Relaxed structures from a DFT study of these cases:
- a 2-atom Ir cluster on monolayer h-BN
- a single Ir adatom on monolayer h-BN
- a 3-atom Ir cluster on monolayer h-BN
- a 4-atom Ir cluster on monolayer h-BN
- a 5-atom Ir cluster on monolayer h-BN
- a 6-atom Ir cluster on monolayer h-BN

They can include metastable forms and reference structures, such as a clean host or a free molecule. Learned potentials proposed many of the starting structures, and made any amorphous part.

A slab (B25IrN25, net moment 3 μB), relaxed in r2SCAN+rVV10:
51
Lattice="12.4975 0 0 6.2488 10.8232 0 0 0 18.5" pbc="T T F"
N 7.492 7.211 1.927
N 10.005 7.211 1.92
N 8.748 9.388 1.925
B 2.499 0.017 1.99
B 5.003 0.003 2.003
B 7.5 0.001 2.01
B 9.997 0.001 2.003
B 12.493 0.003 1.991
N 1.248 0.724 1.999
N 3.751 0.724 2.008
N 6.25 0.723 2.011
N 8.748 0.722 2.007
N 11.246 0.723 1.999
B 3.75 2.167 2.022
B 6.249 2.164 2.017
B 8.748 2.163 2.006
B 11.248 2.165 2.004
B 13.747 2.167 2.015
N 2.499 2.887 2.024
N 4.999 2.886 2.024
N 7.498 2.884 2.009
N 9.999 2.884 2
N 12.498 2.886 2.011
B 2.499 4.329 2.028
B 4.997 4.328 2.024
B 7.498 4.324 2.001
B 9.999 4.324 1.993
B 12.499 4.328 2.013
N 6.247 5.048 2.008
N 8.748 5.038 1.978
N 11.249 5.048 1.995
N 3.749 5.051 2.028
N 13.748 5.051 2.022
B 6.235 6.486 1.993
B 8.749 6.476 1.989
B 11.262 6.486 1.983
B 13.749 6.493 2.018
B 16.244 6.493 2.021
N 4.996 7.215 2.004
N 12.5 7.215 2.002
N 14.997 7.215 2.02
B 7.483 8.668 1.988
B 10.014 8.667 1.995
B 12.502 8.661 2
B 14.997 8.659 2.012
B 17.492 8.661 1.995
N 6.237 9.387 1.972
N 11.259 9.387 1.984
N 13.75 9.381 2.008
N 16.244 9.381 2.004
Ir 8.756 7.943 3.912

A slab (B25IrN25, net moment 1 μB), relaxed in r2SCAN+rVV10:
51
Lattice="12.4975 0 0 6.2488 10.8232 0 0 0 18.5" pbc="T T F"
B 3.748 2.166 1.95
N 2.499 2.886 1.944
B 0.001 0 1.973
B 2.498 0 1.962
B 4.994 0.004 1.999
B 10.002 0.002 2.025
N 1.249 0.722 1.956
N 3.746 0.723 1.957
N 6.24 0.73 2.01
N 8.755 0.729 2.05
N 11.249 0.722 1.987
B 1.249 2.165 1.954
B 6.246 2.17 1.988
B 8.75 2.17 2.017
B 11.248 2.165 1.983
N 4.997 2.888 1.956
N 7.498 2.888 2.004
N 10 2.888 1.994
N 12.498 2.886 1.966
B 2.5 4.328 1.954
B 5 4.329 1.96
B 7.499 4.33 1.991
B 9.998 4.33 1.994
B 12.497 4.328 1.977
N 3.75 5.048 1.955
N 11.247 5.049 1.994
N 13.747 5.048 1.97
N 6.249 5.051 1.976
N 8.748 5.051 1.998
B 3.753 6.489 1.98
B 6.25 6.493 1.982
B 8.748 6.494 2.002
B 11.245 6.489 2.024
B 13.748 6.488 2.01
N 5.001 7.214 1.986
N 7.499 7.215 1.988
N 9.997 7.215 2.022
N 15.002 7.204 2.006
B 5.005 8.657 1.996
B 7.499 8.658 1.979
B 9.993 8.659 2.012
N 6.252 9.38 1.976
N 8.746 9.381 1.978
N 11.237 9.384 2.034
N 16.258 9.381 2.029
B 7.495 0.032 2.136
N 12.496 7.205 2.051
B 12.47 8.644 2.148
B 15.026 8.64 2.116
N 13.751 9.38 2.104
Ir 13.742 9.39 4.138

A slab (B25IrN25, net moment 1 μB), relaxed in PBEsol:
51
Lattice="12.5185 0 0 6.2592 10.8413 0 0 0 18.5311" pbc="T T F"
B 10.012 0.001 1.947
N 8.762 0.724 1.947
N 11.262 0.725 1.938
B 8.762 2.168 1.949
B 11.265 2.17 1.935
N 10.013 2.89 1.935
N 12.516 2.893 1.947
B 7.513 0 1.971
B 12.511 0.004 1.98
N 1.241 0.734 1.996
N 6.261 0.724 1.995
B 3.758 2.174 2.036
B 6.26 2.169 1.995
B 13.766 2.175 1.982
N 2.504 2.892 2.01
N 5.009 2.893 2.016
N 7.511 2.891 1.973
B 2.504 4.338 1.998
B 5.007 4.337 2.015
B 7.511 4.335 1.99
B 10.016 4.335 1.952
B 12.519 4.337 1.956
N 3.756 5.059 2.014
N 6.259 5.057 2.019
N 8.763 5.055 1.978
N 11.268 5.055 1.954
N 13.771 5.059 1.976
B 3.756 6.505 2.012
B 8.768 6.498 2.029
B 11.271 6.499 1.988
B 13.772 6.504 1.984
N 5.006 7.227 2.037
N 10.021 7.211 2.026
N 12.522 7.226 1.993
N 15.023 7.227 1.99
B 12.526 8.672 2.004
B 15.023 8.673 1.975
B 17.519 8.674 2.009
N 6.244 9.402 2.023
N 8.764 9.398 2.027
N 11.283 9.398 2.048
N 13.775 9.397 1.975
N 16.271 9.397 1.968
B 11.274 10.84 2.039
B 2.496 0.032 2.114
N 3.762 0.729 2.072
B 6.256 6.501 2.052
N 7.511 7.217 2.086
B 7.483 8.665 2.153
B 10.041 8.656 2.162
Ir 8.782 9.322 4.033

A slab (B25IrN25, net moment 3 μB), relaxed in rev-vdW-DF2:
51
Lattice="12.5465 0 0 6.2732 10.8656 0 0 0 18.5725" pbc="T T F"
N 7.518 7.239 1.913
N 10.046 7.24 1.918
N 8.783 9.425 1.921
B 2.509 0.017 1.991
B 5.023 0.003 2.006
B 7.529 0.001 2.02
B 10.036 0.001 2.02
B 12.542 0.002 2.009
N 1.254 0.727 2.01
N 3.765 0.727 2.009
N 6.275 0.726 2.017
N 8.783 0.724 2.023
N 11.29 0.726 2.018
B 3.764 2.176 2.026
B 6.273 2.173 2.023
B 8.783 2.172 2.023
B 11.292 2.173 2.024
B 13.8 2.175 2.027
N 2.509 2.898 2.03
N 5.018 2.897 2.028
N 7.527 2.895 2.02
N 10.038 2.895 2.02
N 12.546 2.897 2.028
B 2.509 4.346 2.033
B 5.016 4.344 2.026
B 7.528 4.341 2.01
B 10.037 4.341 2.011
B 12.548 4.345 2.026
N 3.763 5.07 2.029
N 6.271 5.068 2.009
N 8.783 5.057 1.996
N 11.293 5.068 2.01
N 13.801 5.071 2.028
B 6.258 6.51 1.986
B 8.782 6.503 2.003
B 11.307 6.511 1.99
B 13.804 6.519 2.023
B 16.308 6.519 2.023
N 5.015 7.243 2.006
N 12.55 7.244 2.006
N 15.056 7.244 2.024
B 7.513 8.7 1.998
B 10.053 8.701 1.99
B 12.552 8.695 2.004
B 15.056 8.693 2.02
B 17.56 8.695 2.006
N 6.262 9.423 1.99
N 11.304 9.424 1.987
N 13.804 9.418 2.015
N 16.308 9.418 2.016
Ir 8.76 7.95 3.902

A slab (B25Ir2N25, net moment 2 μB), relaxed in r2SCAN+rVV10:
52
Lattice="12.4975 0 0 6.2488 10.8232 0 0 0 18.5" pbc="T T F"
B 7.5 0.001 1.946
B 3.751 6.493 1.941
N 5 7.214 1.932
N 15 7.216 1.934
B 4.998 8.655 1.938
B 14.998 8.658 1.929
N 13.748 9.381 1.937
N 16.246 9.375 1.929
B 5.002 0.003 1.97
N 3.751 0.721 1.997
N 6.249 0.721 1.952
N 8.747 0.718 1.956
N 11.245 0.702 2.025
B 3.755 2.165 2
B 6.249 2.165 1.959
B 8.744 2.163 1.975
N 2.509 2.886 2.038
N 5.001 2.885 1.966
N 7.495 2.886 1.963
N 9.984 2.882 2.013
B 2.506 4.332 2.018
B 4.999 4.328 1.958
B 7.491 4.328 1.984
N 3.752 5.051 1.958
N 6.245 5.051 1.954
N 8.734 5.055 2.032
N 13.764 5.059 2.048
B 6.246 6.492 1.951
B 8.74 6.493 2.003
B 11.247 6.531 2.016
B 13.758 6.494 1.987
N 7.497 7.216 1.965
N 9.994 7.223 2.006
N 12.502 7.221 1.98
B 7.498 8.657 1.969
B 9.997 8.667 1.986
B 12.501 8.666 1.959
N 6.25 9.375 1.957
N 8.749 9.381 1.985
N 11.249 9.382 1.969
B 6.245 10.814 2.009
B 8.753 10.821 2.011
B 16.244 10.816 1.968
N 1.253 0.714 2.052
B 1.277 2.153 2.103
B 9.968 4.316 2.13
N 11.236 5.072 2.105
B 11.221 2.146 2.195
N 12.511 2.87 2.177
B 12.52 4.357 2.266
Ir 11.397 4.704 4.207
Ir 12.135 2.546 4.316

A slab (B25Ir2N25, net moment 4 μB), relaxed in r2SCAN+rVV10:
52
Lattice="12.4975 0 0 6.2488 10.8232 0 0 0 18.5" pbc="T T F"
B 9.999 0 1.984
N 1.243 0.722 2.003
N 6.256 0.722 1.998
N 8.75 0.722 1.981
N 11.247 0.723 1.983
B 6.253 2.166 2.006
B 8.749 2.165 1.986
B 11.246 2.165 1.987
B 13.744 2.167 2.007
N 2.497 2.89 2.011
N 5.003 2.89 2.013
N 7.499 2.887 1.99
N 9.998 2.887 1.985
N 12.497 2.886 1.99
B 5 4.334 2.002
B 7.499 4.331 1.991
B 9.998 4.33 1.988
B 12.497 4.33 1.99
B 14.996 4.334 2.001
N 3.749 5.052 2
N 6.249 5.052 1.99
N 8.748 5.051 1.988
N 11.248 5.051 1.987
N 13.747 5.052 1.989
B 6.248 6.494 1.991
B 8.748 6.494 1.991
B 11.249 6.493 1.99
B 13.748 6.494 1.989
B 16.246 6.495 1.994
N 4.998 7.215 1.991
N 7.497 7.214 1.989
N 9.998 7.215 1.992
N 12.498 7.214 1.986
N 14.997 7.216 1.989
B 4.998 8.658 1.991
B 7.495 8.654 1.998
B 9.998 8.654 2.007
B 12.501 8.655 1.992
B 14.998 8.658 1.988
N 6.248 9.379 1.994
N 8.746 9.376 2.008
N 11.25 9.375 2.001
N 13.748 9.379 1.988
N 16.247 9.381 1.986
B 13.754 10.822 1.989
B 18.74 10.821 1.994
N 3.75 0.72 2.109
B 3.749 2.19 2.075
B 8.724 10.811 2.067
B 11.271 10.81 2.059
Ir 3.752 0.709 4.337
Ir 3.704 0.808 6.552

A slab (B25Ir2N25, net moment 2 μB), relaxed in r2SCAN+rVV10:
52
Lattice="12.4975 0 0 6.2488 10.8232 0 0 0 18.5" pbc="T T F"
B 2.499 0 1.938
N 3.747 0.722 1.925
B 3.748 2.165 1.927
B 6.242 2.172 1.939
N 2.501 2.885 1.944
N 4.997 2.887 1.917
B 4.999 4.33 1.932
N 6.248 5.052 1.938
B 6.247 6.495 1.948
N 8.748 9.38 1.947
B 0.007 -0.001 1.989
B 4.989 0.002 1.953
N 1.255 0.723 1.952
N 6.236 0.729 1.954
B 1.253 2.164 1.965
B 8.742 2.198 2.033
B 11.259 2.161 2.041
N 7.493 2.894 1.954
N 12.501 2.888 1.998
B 2.501 4.327 1.967
B 7.495 4.338 1.961
B 9.998 4.335 2.034
B 12.499 4.328 2.014
N 3.75 5.045 1.953
N 13.747 5.047 2.003
N 8.748 5.052 1.995
N 11.248 5.051 2.037
B 3.753 6.487 1.994
B 8.746 6.496 1.983
B 11.243 6.491 2.043
N 5.002 7.21 1.961
N 7.5 7.215 1.95
N 9.997 7.215 2.006
B 5.004 8.656 1.968
B 7.497 8.659 1.951
B 9.989 8.657 1.977
N 6.255 9.38 1.958
N 11.239 9.38 1.981
N 16.266 9.368 1.994
B 7.468 0.019 2.084
N 8.743 0.736 2.078
N 11.266 0.728 2.055
N 10 2.89 2.064
B 13.755 6.486 2.052
N 12.495 7.212 2.08
N 15 7.195 2.067
B 12.468 8.649 2.065
N 13.732 9.379 2.116
B 15.031 8.645 2.217
B 16.275 10.801 2.196
Ir 8.992 0.443 4.179
Ir 14.166 9.227 4.242

A slab (B25Ir2N25, net moment 2 μB), relaxed in r2SCAN+rVV10:
52
Lattice="12.4975 0 0 6.2488 10.8232 0 0 0 18.5" pbc="T T F"
N 1.25 0.723 1.947
B 1.25 2.163 1.928
B 3.75 2.164 1.935
B 11.247 2.164 1.942
N 2.5 2.884 1.919
N 4.999 2.885 1.945
N 12.497 2.884 1.926
B 2.502 4.319 1.937
B 12.494 4.319 1.947
N 13.747 5.037 1.941
B 0.001 0.003 1.969
B 2.499 0.003 1.968
B 4.996 0.006 1.989
B 7.498 0.006 1.964
B 10.002 0.007 1.991
N 3.745 0.725 1.952
N 6.245 0.727 1.959
N 8.752 0.727 1.961
N 11.252 0.725 1.956
B 6.249 2.163 1.953
B 8.748 2.163 1.957
N 7.498 2.888 1.958
N 9.998 2.885 1.953
B 5.005 4.322 1.969
B 7.499 4.326 1.992
B 9.993 4.322 1.98
N 3.754 5.042 1.959
N 11.244 5.042 1.977
N 6.25 5.05 2.006
N 8.748 5.05 2.013
B 3.774 6.472 2.037
B 6.254 6.491 2.043
B 8.743 6.491 2.048
N 7.498 7.215 2.045
B 7.498 8.66 2.018
B 9.995 8.669 2.047
B 17.499 8.669 2.043
N 6.252 9.382 2.002
N 8.745 9.382 2.003
N 13.747 9.403 1.984
B 11.224 6.473 2.055
B 13.748 6.458 2.068
N 5.003 7.215 2.069
N 9.994 7.215 2.078
N 12.489 7.204 2.091
N 15.006 7.203 2.072
N 11.233 9.393 2.056
N 16.262 9.393 2.053
B 12.503 8.695 2.198
B 14.992 8.694 2.192
Ir 12.587 7.617 4.211
Ir 14.894 7.583 4.18

A slab (B25Ir2N25, net moment 4 μB), relaxed in r2SCAN+rVV10:
52
Lattice="12.4975 0 0 6.2488 10.8232 0 0 0 18.5" pbc="T T F"
B 2.501 -0.001 1.969
B 4.998 0 1.969
B 7.494 0.003 2.007
N 1.252 0.723 1.974
N 3.75 0.722 1.96
N 6.248 0.722 1.979
N 8.744 0.727 2.017
N 11.249 0.725 2.025
B 1.251 2.165 1.969
B 3.75 2.164 1.962
B 6.248 2.166 1.973
B 8.746 2.172 1.992
B 11.249 2.169 1.995
N 2.5 2.886 1.961
N 4.999 2.885 1.964
N 7.498 2.887 1.975
N 9.998 2.887 1.989
N 12.498 2.887 1.974
B 2.5 4.328 1.971
B 5 4.328 1.976
B 7.499 4.33 1.977
B 9.997 4.331 1.98
B 12.497 4.329 1.973
N 3.749 5.049 1.98
N 6.25 5.048 1.98
N 13.747 5.05 1.974
N 8.748 5.051 1.981
N 11.248 5.051 1.976
B 3.755 6.489 2.025
B 6.251 6.49 2.017
B 8.747 6.494 1.989
B 11.246 6.493 1.977
B 13.744 6.49 1.993
N 7.5 7.215 2.013
N 9.998 7.215 1.977
N 12.497 7.215 1.984
N 14.995 7.213 2.025
B 7.503 8.659 2.011
B 9.997 8.658 1.971
B 12.491 8.656 1.987
N 6.262 9.384 2.044
N 8.752 9.381 1.971
N 11.247 9.38 1.969
N 13.741 9.381 2.013
B 6.256 10.821 2.02
B 9.995 0.027 2.076
N 5.002 7.202 2.052
B 14.972 8.647 2.074
B 5.027 8.644 2.229
N 16.233 9.388 2.165
Ir 16.629 9.147 4.317
Ir 5.154 8.627 6.229

A slab (B25Ir2N25, net moment 4 μB), relaxed in r2SCAN+rVV10:
52
Lattice="12.4975 0 0 6.2488 10.8232 0 0 0 18.5" pbc="T T F"
B 0.005 -0.001 2.023
N 1.252 0.722 2.005
N 3.747 0.721 2
N 6.242 0.723 2.019
N 11.257 0.724 2.04
B 1.251 2.164 1.997
B 3.748 2.164 1.994
B 6.244 2.166 2.007
B 8.747 2.192 2.04
B 11.253 2.165 2.017
N 2.5 2.886 1.987
N 4.998 2.886 1.99
N 7.495 2.891 1.996
N 10.001 2.891 2.001
N 12.499 2.887 1.993
B 2.5 4.329 1.977
B 4.999 4.33 1.98
B 7.497 4.336 1.984
B 10 4.335 1.986
B 12.498 4.33 1.98
N 3.749 5.05 1.972
N 6.248 5.052 1.977
N 8.748 5.052 1.982
N 11.249 5.052 1.977
N 13.748 5.05 1.972
B 3.75 6.493 1.974
B 6.249 6.495 1.981
B 8.748 6.496 1.986
B 11.248 6.495 1.979
B 13.747 6.493 1.971
N 5 7.213 1.978
N 7.499 7.216 1.989
N 9.998 7.215 1.986
N 12.497 7.214 1.974
N 14.997 7.213 1.97
B 5.001 8.655 2.002
B 7.498 8.659 2.003
B 9.997 8.658 1.997
B 12.495 8.655 1.989
B 14.999 8.653 1.995
N 6.25 9.379 2.015
N 8.749 9.379 2.003
N 11.247 9.379 2
N 13.745 9.375 1.995
N 16.249 9.371 2.009
B 8.748 10.822 2.003
B 11.242 10.821 2.008
N 8.744 0.727 2.099
B 13.724 10.81 2.071
B 16.269 10.809 2.127
Ir 8.875 0.55 4.291
Ir 15.406 10.573 6.347

A slab (B25Ir2N25, net moment 2 μB), relaxed in PBEsol:
52
Lattice="12.5185 0 0 6.2592 10.8413 0 0 0 18.5311" pbc="T T F"
B 2.501 0.003 1.925
B 12.518 0.003 1.946
N 1.25 0.723 1.917
N 3.749 0.727 1.904
N 6.256 0.727 1.938
B 1.25 2.167 1.922
B 3.754 2.169 1.894
B 6.26 2.167 1.923
N 2.503 2.888 1.9
N 5.008 2.889 1.904
N 7.511 2.891 1.943
B 5.012 4.329 1.927
N 3.76 5.05 1.934
B 5.001 0.011 1.956
B 7.512 0.005 1.971
B 10.018 0.005 1.999
N 8.766 0.727 1.969
N 11.269 0.726 1.957
B 8.763 2.167 1.961
B 11.266 2.168 1.963
N 10.014 2.889 1.98
N 12.517 2.889 1.957
B 2.501 4.327 1.954
B 7.511 4.333 1.973
B 10.011 4.329 2.032
B 12.52 4.328 2.035
N 6.261 5.058 1.959
N 8.761 5.058 2.027
B 3.789 6.486 1.983
B 6.266 6.502 1.986
N 5.018 7.229 1.996
N 7.512 7.228 2.006
N 15.052 7.221 2.038
B 7.509 8.674 1.977
B 10.006 8.683 2.042
B 17.529 8.683 2.006
N 6.261 9.398 1.962
N 8.757 9.398 1.965
N 11.245 9.413 2.042
N 13.771 9.416 2.021
N 11.261 5.047 2.089
N 13.771 5.039 2.051
B 8.755 6.501 2.052
N 10.004 7.229 2.116
N 16.287 9.406 2.062
B 11.235 6.48 2.18
N 12.497 7.225 2.235
B 12.515 8.722 2.228
B 15.021 8.698 2.181
B 13.804 6.469 2.282
Ir 14.651 7.345 4.13
Ir 12.376 7.713 4.225

A slab (B25Ir2N25, net moment 2 μB), relaxed in rev-vdW-DF2:
52
Lattice="12.5465 0 0 6.2732 10.8656 0 0 0 18.5725" pbc="T T F"
N 1.254 0.725 1.947
B 1.254 2.171 1.928
B 3.765 2.172 1.935
B 11.291 2.172 1.948
N 2.509 2.895 1.917
N 5.019 2.897 1.948
N 12.546 2.895 1.929
B 2.512 4.336 1.937
N 13.801 5.056 1.946
B 0 0.003 1.973
B 2.508 0.003 1.968
B 5.015 0.007 1.991
B 7.528 0.006 1.972
B 10.04 0.007 1.996
N 3.76 0.728 1.952
N 6.269 0.73 1.963
N 8.786 0.73 1.968
N 11.296 0.728 1.961
B 6.274 2.172 1.959
B 8.782 2.172 1.965
N 7.528 2.899 1.969
N 10.037 2.897 1.963
B 5.024 4.339 1.976
B 7.528 4.343 2.006
B 10.032 4.339 1.996
B 12.543 4.336 1.955
N 3.768 5.061 1.964
N 6.274 5.07 2.02
N 8.782 5.07 2.031
N 11.288 5.062 1.996
B 3.789 6.497 2.046
B 7.528 8.694 2.028
N 6.276 9.419 2.009
N 8.779 9.419 2.008
N 13.801 9.44 1.998
B 6.278 6.517 2.057
B 8.778 6.517 2.065
B 11.268 6.497 2.081
B 13.804 6.482 2.078
N 5.023 7.244 2.08
N 7.528 7.244 2.059
N 10.033 7.244 2.094
N 12.54 7.232 2.113
N 15.065 7.232 2.068
B 10.034 8.703 2.054
B 17.567 8.704 2.05
N 11.276 9.43 2.059
N 16.325 9.43 2.058
B 12.551 8.73 2.208
B 15.051 8.727 2.195
Ir 12.621 7.646 4.221
Ir 14.939 7.575 4.176

A slab (B25Ir2N25, net moment 4 μB), relaxed in PBEsol:
52
Lattice="12.5185 0 0 6.2592 10.8413 0 0 0 18.5311" pbc="T T F"
B 0.007 0 2.022
B 2.505 0 1.976
B 5.006 0 1.981
B 7.507 0.002 2.021
N 1.254 0.725 1.975
N 3.756 0.723 1.969
N 6.259 0.723 1.991
N 8.759 0.729 2.029
N 11.27 0.728 2.017
B 1.253 2.169 1.965
B 3.756 2.168 1.964
B 6.259 2.169 1.981
B 8.761 2.175 1.999
B 11.268 2.173 1.99
N 2.504 2.891 1.958
N 5.008 2.89 1.968
N 7.51 2.892 1.983
N 10.015 2.892 1.989
N 12.52 2.893 1.968
B 2.503 4.335 1.964
B 5.008 4.335 1.976
B 7.511 4.337 1.984
B 10.014 4.338 1.983
B 12.518 4.337 1.969
N 3.755 5.056 1.974
N 6.26 5.056 1.985
N 8.763 5.059 1.987
N 11.266 5.059 1.976
N 13.77 5.058 1.967
B 3.759 6.499 2.021
B 6.262 6.5 2.025
B 8.762 6.505 1.999
B 11.265 6.504 1.983
B 13.767 6.501 1.989
N 7.512 7.227 2.024
N 10.015 7.227 1.987
N 12.517 7.227 1.988
N 15.019 7.222 2.017
B 7.517 8.674 2.025
B 10.014 8.672 1.983
B 12.511 8.671 1.999
N 8.767 9.397 1.985
N 11.265 9.396 1.983
N 13.763 9.396 2.028
B 10.014 0.028 2.08
N 5.01 7.213 2.058
B 14.997 8.66 2.079
N 6.273 9.401 2.058
N 16.263 9.402 2.131
B 5.033 8.658 2.218
Ir 16.599 9.207 4.27
Ir 17.423 8.73 6.286

A slab (B25Ir2N25, net moment 4 μB), relaxed in rev-vdW-DF2:
52
Lattice="12.5465 0 0 6.2732 10.8656 0 0 0 18.5725" pbc="T T F"
B 0.006 -0.001 2.017
B 2.51 0 1.985
B 5.017 0 1.988
B 7.524 0.002 2.022
N 1.256 0.725 1.982
N 3.764 0.725 1.977
N 6.273 0.725 1.995
N 8.779 0.729 2.028
N 11.294 0.728 2.018
B 1.256 2.174 1.975
B 3.764 2.173 1.975
B 6.273 2.174 1.988
B 8.781 2.179 2.003
B 11.293 2.177 1.995
N 2.509 2.897 1.969
N 5.019 2.897 1.978
N 7.527 2.898 1.989
N 10.037 2.899 1.995
N 12.547 2.898 1.977
B 2.509 4.345 1.975
B 5.019 4.345 1.985
B 7.528 4.347 1.992
B 10.037 4.348 1.991
B 12.546 4.346 1.978
N 3.764 5.069 1.982
N 6.274 5.068 1.993
N 8.783 5.071 1.995
N 11.292 5.071 1.985
N 13.801 5.069 1.977
B 3.767 6.514 2.016
B 6.276 6.515 2.022
B 8.782 6.52 2.006
B 11.29 6.519 1.99
B 13.798 6.516 1.994
N 5.021 7.232 2.045
N 7.529 7.243 2.025
N 10.037 7.244 1.995
N 12.545 7.243 1.994
N 15.053 7.24 2.017
B 7.533 8.693 2.022
B 10.037 8.692 1.991
B 12.54 8.691 2.003
N 6.284 9.421 2.046
N 8.786 9.417 1.991
N 11.291 9.417 1.988
N 13.795 9.417 2.028
B 10.036 0.026 2.079
B 15.033 8.681 2.079
B 5.043 8.678 2.198
N 16.3 9.422 2.152
Ir 16.693 9.194 4.331
Ir 5.08 8.647 6.296

A slab (B25Ir3N25, net moment 3 μB), relaxed in r2SCAN+rVV10:
53
Lattice="12.4975 0 0 6.2488 10.8232 0 0 0 18.5" pbc="T T F"
B 2.502 0.007 1.986
B 4.999 0 1.963
B 9.997 -0.001 1.977
B 12.496 0.006 2.001
N 1.25 0.723 1.991
N 3.75 0.723 1.969
N 6.248 0.718 1.962
N 8.748 0.718 1.971
N 11.247 0.721 1.99
B 1.252 2.166 1.982
B 3.751 2.166 1.972
B 6.245 2.159 1.989
B 8.744 2.156 2.004
B 11.252 2.16 1.999
N 2.5 2.886 1.971
N 4.998 2.883 1.977
N 7.497 2.872 2.026
N 10.001 2.877 2.02
N 12.499 2.885 1.988
B 2.501 4.329 1.971
B 4.996 4.328 1.986
B 10.023 4.315 2.037
B 12.505 4.328 1.983
N 6.238 5.045 2.004
N 3.746 5.051 1.977
N 11.257 5.051 1.995
N 13.749 5.051 1.968
B 11.254 6.496 1.993
B 13.747 6.493 1.962
B 16.24 6.494 1.99
N 4.986 7.221 2.028
N 10.008 7.221 2.018
N 12.499 7.216 1.96
N 14.993 7.216 1.963
B 7.499 8.687 2.042
B 10.003 8.663 1.995
B 12.498 8.659 1.959
B 14.994 8.658 1.964
B 17.488 8.659 2.007
N 6.242 9.387 2.024
N 8.753 9.388 2.001
N 11.249 9.381 1.962
N 13.746 9.379 1.955
N 16.243 9.381 1.973
B 13.745 10.821 1.963
B 7.478 4.314 2.138
N 8.764 5.04 2.074
B 6.225 6.483 2.139
B 8.769 6.506 2.149
N 7.497 7.235 2.082
Ir 8.492 4.992 4.282
Ir 7.327 7.013 4.292
Ir 7.313 5.65 6.268

A slab (B25Ir3N25, net moment 3 μB), relaxed in r2SCAN+rVV10:
53
Lattice="12.4975 0 0 6.2488 10.8232 0 0 0 18.5" pbc="T T F"
N 6.247 0.722 1.946
B 6.249 2.165 1.946
N 5.001 2.885 1.95
N 7.498 2.887 1.946
B 2.507 0 1.996
B 4.999 -0.001 1.953
B 7.491 0.002 1.975
N 1.265 0.729 2.048
N 3.754 0.723 1.961
N 8.738 0.728 1.992
B 1.26 2.165 2.021
B 3.753 2.164 1.964
B 8.743 2.17 1.974
B 11.246 2.193 2.038
N 2.504 2.888 1.981
N 9.994 2.894 1.988
N 12.504 2.893 2.038
B 2.501 4.328 1.989
B 5.002 4.327 1.964
B 7.499 4.33 1.953
B 9.995 4.337 1.979
B 12.498 4.335 2.012
N 3.75 5.046 1.981
N 6.25 5.046 1.96
N 8.747 5.052 1.959
N 11.248 5.053 1.993
N 13.748 5.05 2.006
B 3.754 6.485 2.021
B 6.253 6.488 1.995
B 8.747 6.495 1.965
B 11.245 6.496 1.982
B 13.742 6.49 2.012
N 5.001 7.198 2.047
N 7.5 7.212 1.974
N 9.998 7.216 1.963
N 12.496 7.215 1.993
N 14.994 7.207 2.038
B 14.972 8.646 2.038
B 7.501 8.657 1.985
B 9.996 8.659 1.965
B 12.489 8.657 1.98
N 6.262 9.372 2.007
N 8.752 9.381 1.975
N 11.246 9.38 1.96
N 13.738 9.38 1.988
B 9.975 0.013 2.115
N 11.246 0.742 2.074
N 16.229 9.372 2.074
B 5.023 8.644 2.169
B 6.273 10.81 2.169
Ir 11.506 0.477 4.265
Ir 16.587 9.279 4.266
Ir 17.94 9.846 6.17

A slab (B25Ir3N25, net moment 3 μB), relaxed in r2SCAN+rVV10:
53
Lattice="12.4975 0 0 6.2488 10.8232 0 0 0 18.5" pbc="T T F"
N 16.247 9.384 1.562
B 0.015 0.008 2.007
B 2.503 0.001 2.004
B 4.995 0.001 2.007
B 7.485 0.01 2.01
N 1.258 0.726 2.008
N 3.749 0.723 2.01
N 6.24 0.726 2.009
N 8.736 0.731 2.012
N 11.26 0.73 2.024
B 1.252 2.167 2.021
B 3.749 2.165 2.022
B 6.246 2.168 2.018
B 8.745 2.17 2.016
B 11.251 2.17 2.024
N 2.5 2.886 2.025
N 4.998 2.886 2.025
N 7.496 2.889 2.018
N 9.998 2.889 2.018
N 12.5 2.888 2.025
B 2.498 4.325 2.027
B 5.001 4.325 2.03
B 7.5 4.329 2.018
B 9.998 4.329 2.012
B 12.496 4.329 2.018
N 3.749 5.042 2.03
N 6.25 5.047 2.025
N 13.745 5.047 2.019
N 8.749 5.05 2.009
N 11.247 5.05 2.009
B 3.748 6.476 2.031
B 6.257 6.486 2.016
B 8.751 6.492 1.998
B 11.246 6.492 1.997
B 13.74 6.486 2.004
N 5.003 7.201 2.029
N 7.503 7.213 1.993
N 9.998 7.215 1.994
N 12.493 7.213 1.989
N 14.993 7.2 2.009
B 7.508 8.658 1.988
B 9.998 8.657 1.995
B 12.489 8.658 1.995
B 15.031 8.682 1.967
B 17.463 8.683 1.964
N 6.265 9.385 1.981
N 8.753 9.381 1.994
N 11.244 9.381 1.999
N 13.731 9.386 1.999
B 16.246 10.783 1.996
Ir 17.43 8.63 4.175
Ir 15.061 8.653 4.181
Ir 16.263 10.695 4.249

A slab (B25Ir3N25, net moment 3 μB), relaxed in r2SCAN+rVV10:
53
Lattice="12.4975 0 0 6.2488 10.8232 0 0 0 18.5" pbc="T T F"
B 2.5 0.001 1.933
N 1.251 0.723 1.943
N 3.748 0.716 1.939
N 11.25 5.051 1.943
B 11.249 6.493 1.933
N 9.999 7.215 1.926
N 12.492 7.216 1.939
B 9.999 8.659 1.923
B 12.494 8.657 1.938
N 8.749 9.381 1.926
N 11.246 9.379 1.921
B 11.245 10.821 1.938
B 9.996 0.006 1.996
B 12.501 0.01 1.962
N 6.248 0.718 1.957
N 8.747 0.721 1.983
N 11.247 0.723 1.975
B 1.252 2.167 1.96
B 3.746 2.159 1.995
B 6.24 2.156 2.017
B 8.752 2.16 1.996
B 11.251 2.166 1.966
N 2.498 2.882 1.988
N 7.501 2.879 2.034
N 9.999 2.885 1.975
N 12.497 2.886 1.956
B 10.009 4.327 1.962
B 12.501 4.329 1.96
B 14.994 4.328 2.022
N 8.759 5.051 1.978
N 13.742 5.051 1.987
B 8.758 6.495 1.965
B 13.741 6.494 1.994
N 7.509 7.221 1.994
B 7.505 8.666 1.964
B 14.986 8.655 2.016
B 17.499 8.693 2.049
N 6.254 9.389 1.977
N 13.743 9.381 1.957
N 16.241 9.386 2.033
B 13.745 10.822 1.964
N 4.995 2.867 2.058
B 7.53 4.315 2.051
N 3.732 5.041 2.093
N 6.273 5.046 2.145
B 6.277 6.51 2.137
N 5.007 7.238 2.142
N 14.979 7.222 2.057
B 4.971 4.308 2.267
B 16.214 6.48 2.266
Ir 5.943 4.878 4.278
Ir 4.699 7.037 4.276
Ir 4.492 5.481 6.017
